Relaxed point defects in HfTi7N8 (Fm-3m)

Each is one defect in a periodic cell, named by the atoms that it adds and removes. Nearby atoms may have rearranged, and its site needn't be the most stable one. Unless it was free, the lattice is the bulk crystal's, which may come from another functional.

One interstitial He atom (HeHfN8Ti7), relaxed in r2SCAN with the lattice free:
17
Lattice="0.0003 -4.3226 -4.3245 -4.3245 4.3226 0.0003 0.0211 4.3435 -4.3454" pbc="T T T"
N -0.048 -0.054 -6.502
N -2.177 2.14 -6.471
He -3.168 5.472 -5.48
Ti -0.066 -0.072 -4.258
N -2.14 0.013 -4.345
N -4.303 2.177 -4.345
Ti -2.147 2.17 -4.33
N -0.048 2.169 -4.276
N -2.147 4.268 -4.276
Hf 0.012 4.327 -4.336
Ti -2.078 -2.086 -4.206
N -2.064 2.251 -2.26
Ti -0.118 -2.086 -2.246
Ti -2.079 -0.122 -2.245
Ti 0.006 2.17 -2.177
N -4.304 4.336 -2.184
Ti -2.147 4.321 -2.177
